Relaxed structures: Fm-3m CaS(100) on P4/nmm LiOH(001)

4 cells of CaS(100) on 5 of LiOH(001), with [01-1] along [120]; the film is strained by −2.5% and −2.5% in the plane and +1.0% along its normal. The learned potential PET-MAD placed the film on the substrate, for up to three pairs of terminations. DFT then relaxed up to 6 Å on each side of the interface, with the rest of the substrate held and the rest of the film rigid, and the same atoms of each slab alone.

The interface (28 Ca, 50 H, 50 Li, 50 O and 28 S atoms), relaxed in r2SCAN+rVV10:
206
Lattice="3.5046 7.0091 0 -7.0091 3.5046 0 0 0 53.76" pbc="T T F"
H -0.001 1.744 7.456
H -3.505 5.248 7.456
H -0.001 5.248 7.456
H -3.505 8.753 7.456
H 0 8.753 7.456
O 0.003 1.748 8.412
O -3.501 5.253 8.412
O 0.003 5.253 8.412
O -3.501 8.757 8.412
O 0.003 8.757 8.412
Li -1.751 1.75 9.252
Li -3.503 3.501 9.253
Li 0.002 3.501 9.253
Li -5.255 5.254 9.252
Li -1.751 5.254 9.252
Li 1.754 5.254 9.252
Li -3.503 7.006 9.253
Li 0.002 7.006 9.253
Li -1.751 8.759 9.252
Li -3.503 10.51 9.253
O -5.253 3.502 10.095
O -1.749 3.502 10.095
O -5.253 7.006 10.095
O -1.749 7.006 10.095
O 1.756 7.006 10.095
H -5.268 3.493 11.055
H -1.763 3.493 11.055
H 1.741 3.493 11.055
H -1.763 6.997 11.055
H 1.742 6.997 11.055
H -0.009 1.746 11.532
H -3.513 5.251 11.532
H -0.009 5.251 11.532
H -3.513 8.755 11.532
H -0.009 8.755 11.532
O -3.505 1.752 12.492
O 0 1.752 12.492
O -3.505 5.257 12.492
O 0 5.257 12.492
O -3.505 8.761 12.492
Li 0 0 13.334
Li -1.752 1.752 13.334
Li -3.505 3.505 13.334
Li 0 3.505 13.334
Li -5.257 5.257 13.334
Li -1.752 5.257 13.334
Li 1.752 5.257 13.334
Li -3.505 7.009 13.334
Li 0 7.009 13.334
Li -1.752 8.761 13.334
O -5.257 3.505 14.176
O -1.752 3.505 14.176
O 1.752 3.505 14.176
O -1.752 7.009 14.176
O 1.752 7.009 14.176
H -5.257 3.505 15.14
H -1.752 3.505 15.14
H 1.752 3.505 15.14
H -1.752 7.009 15.14
H 1.752 7.009 15.14
H -3.505 1.752 15.614
H 0 1.752 15.614
H -3.505 5.257 15.614
H 0 5.257 15.614
H -3.505 8.761 15.614
O -3.505 1.752 16.578
O 0 1.752 16.578
O -3.505 5.257 16.578
O 0 5.257 16.578
O -3.505 8.761 16.578
Li 0 0 17.42
Li -1.752 1.752 17.42
Li -3.505 3.505 17.42
Li 0 3.505 17.42
Li -5.257 5.257 17.42
Li -1.752 5.257 17.42
Li 1.752 5.257 17.42
Li -3.505 7.009 17.42
Li 0 7.009 17.42
Li -1.752 8.761 17.42
O -5.257 3.505 18.263
O -1.752 3.505 18.263
O 1.752 3.505 18.263
O -1.752 7.009 18.263
O 1.752 7.009 18.263
H -5.257 3.505 19.227
H -1.752 3.505 19.227
H 1.752 3.505 19.227
H -1.752 7.009 19.227
H 1.752 7.009 19.227
H -3.505 1.752 19.701
H 0 1.752 19.701
H -3.505 5.257 19.701
H 0 5.257 19.701
H -3.505 8.761 19.701
O -3.505 1.752 20.665
O 0 1.752 20.665
O -3.505 5.257 20.665
O 0 5.257 20.665
O -3.505 8.761 20.665
Li 0 0 21.507
Li -1.752 1.752 21.507
Li -3.505 3.505 21.507
Li 0 3.505 21.507
Li -5.257 5.257 21.507
Li -1.752 5.257 21.507
Li 1.752 5.257 21.507
Li -3.505 7.009 21.507
Li 0 7.009 21.507
Li -1.752 8.761 21.507
O -5.257 3.505 22.349
O -1.752 3.505 22.349
O 1.752 3.505 22.349
O -1.752 7.009 22.349
O 1.752 7.009 22.349
H -5.243 3.496 23.31
H -1.78 3.517 23.308
H 1.748 3.529 23.309
H -1.743 6.974 23.309
H 1.77 7.008 23.309
H 0.206 1.642 23.689
H 0.069 5.353 23.691
H -0.222 8.778 23.747
H -3.601 5.355 23.837
H -3.431 8.611 23.913
O 0.092 1.713 24.64
O 0.019 5.273 24.647
O -0.088 8.787 24.698
O -3.539 5.283 24.793
O -3.484 8.692 24.87
Li -0.01 3.502 25.293
Li -1.744 1.74 25.362
Li -3.5 3.504 25.524
Li -1.734 5.242 25.538
Li 0.002 7.017 25.507
Li -6.99 3.505 25.569
Li -5.269 5.26 25.631
Li 1.736 5.269 25.608
Li -3.499 6.957 25.748
Li -1.749 8.743 25.702
O -1.715 3.463 26.223
O 1.765 7.091 26.248
O -1.665 6.877 26.468
O -5.323 3.527 26.56
O 1.697 3.525 26.576
H -1.417 3.281 27.127
H 0.959 3.293 27.169
H 1.642 6.931 27.199
H -4.723 3.792 27.284
H -1.769 7.304 27.339
S -0.322 2.838 29.103
Ca -6.448 3.706 29.056
Ca -1.199 5.489 29.132
Ca -4.675 7.229 29.092
S -3.799 4.589 29.151
S 1.423 6.343 29.234
S -2.064 8.124 29.249
Ca -2.944 1.961 29.281
S -2.938 1.971 32.043
Ca -0.302 2.845 32.002
S -6.447 3.726 31.991
Ca -3.827 4.603 32.003
S -1.193 5.468 32.002
Ca 1.444 6.339 32.03
S -4.698 7.22 32.002
Ca -2.078 8.102 32.039
Ca -2.943 1.968 34.874
S -0.315 2.845 34.874
Ca -6.448 3.721 34.874
S -3.819 4.597 34.874
Ca -1.191 5.473 34.874
S 1.438 6.349 34.874
Ca -4.695 7.225 34.874
S -2.067 8.101 34.874
S -2.943 1.968 37.746
Ca -0.315 2.845 37.746
S -6.448 3.721 37.746
Ca -3.819 4.597 37.746
S -1.191 5.473 37.746
Ca 1.438 6.349 37.746
S -4.695 7.225 37.746
Ca -2.067 8.101 37.746
Ca -2.943 1.968 40.617
S -0.315 2.845 40.617
Ca -6.448 3.721 40.617
S -3.819 4.597 40.617
Ca -1.191 5.473 40.617
S 1.438 6.349 40.617
Ca -4.695 7.225 40.617
S -2.067 8.101 40.617
S -2.94 1.971 43.462
Ca -0.31 2.847 43.494
S -6.445 3.723 43.462
Ca -3.815 4.599 43.494
S -1.188 5.475 43.462
Ca 1.442 6.351 43.494
S -4.693 7.228 43.462
Ca -2.063 8.104 43.494
Ca -2.941 1.969 46.283
Ca -6.445 3.721 46.283
Ca -1.188 5.473 46.283
Ca -4.693 7.226 46.283
S -0.312 2.846 46.368
S -3.817 4.598 46.368
S 1.44 6.35 46.368
S -2.064 8.102 46.368

The strained slab of Fm-3m CaS(100) alone (28 Ca and 28 S atoms), relaxed in r2SCAN+rVV10:
56
Lattice="3.5046 7.0091 0 -7.0091 3.5046 0 0 0 30.24" pbc="T T F"
S -0.312 2.843 6.495
S -3.816 4.595 6.495
S 1.441 6.347 6.495
S -2.064 8.1 6.495
Ca -2.94 1.966 6.591
Ca -6.445 3.719 6.591
Ca -1.188 5.471 6.591
Ca -4.692 7.223 6.591
S -2.941 1.967 9.395
Ca -0.313 2.843 9.373
S -6.446 3.719 9.395
Ca -3.817 4.595 9.373
S -1.189 5.471 9.395
Ca 1.44 6.348 9.373
S -4.693 7.224 9.394
Ca -2.065 8.1 9.373
Ca -2.942 1.968 12.246
S -0.313 2.844 12.246
Ca -6.446 3.72 12.246
S -3.818 4.596 12.246
Ca -1.189 5.472 12.246
S 1.439 6.348 12.246
Ca -4.694 7.224 12.246
S -2.065 8.101 12.246
S -2.942 1.968 15.118
Ca -0.313 2.844 15.118
S -6.446 3.72 15.118
Ca -3.818 4.596 15.118
S -1.189 5.472 15.118
Ca 1.439 6.348 15.118
S -4.694 7.224 15.118
Ca -2.065 8.101 15.118
Ca -2.942 1.968 17.989
S -0.313 2.844 17.989
Ca -6.446 3.72 17.989
S -3.818 4.596 17.989
Ca -1.189 5.472 17.989
S 1.439 6.348 17.989
Ca -4.694 7.224 17.989
S -2.065 8.101 17.989
S -2.939 1.97 20.834
S -6.444 3.722 20.834
S -1.187 5.474 20.834
S -4.691 7.227 20.834
Ca -0.309 2.846 20.866
Ca -3.813 4.598 20.866
Ca 1.443 6.35 20.866
Ca -2.061 8.103 20.866
Ca -2.939 1.968 23.655
S -0.311 2.845 23.74
Ca -6.444 3.72 23.655
S -3.815 4.597 23.74
Ca -1.187 5.472 23.655
S 1.442 6.349 23.74
Ca -4.691 7.225 23.655
S -2.063 8.101 23.74
